Relaxed crystal structures

AsN (P213), relaxed in r2SCAN+rVV10:
{"group": "P2_13", "cell": {"a": 4.777}, "sites": [["As", "4a", 0.0262, 0.0262, 0.0262], ["N", "4a", 0.6141, 0.6141, 0.6141]]}

As4O6 (Fd-3m), relaxed in r2SCAN+rVV10:
{"group": "Fd-3m", "origin": 1, "cell": {"a": 10.924}, "sites": [["As", "32e", 0.8951, 0.8951, 0.8951], ["O", "48f", 0.1768, 0, 0]]}
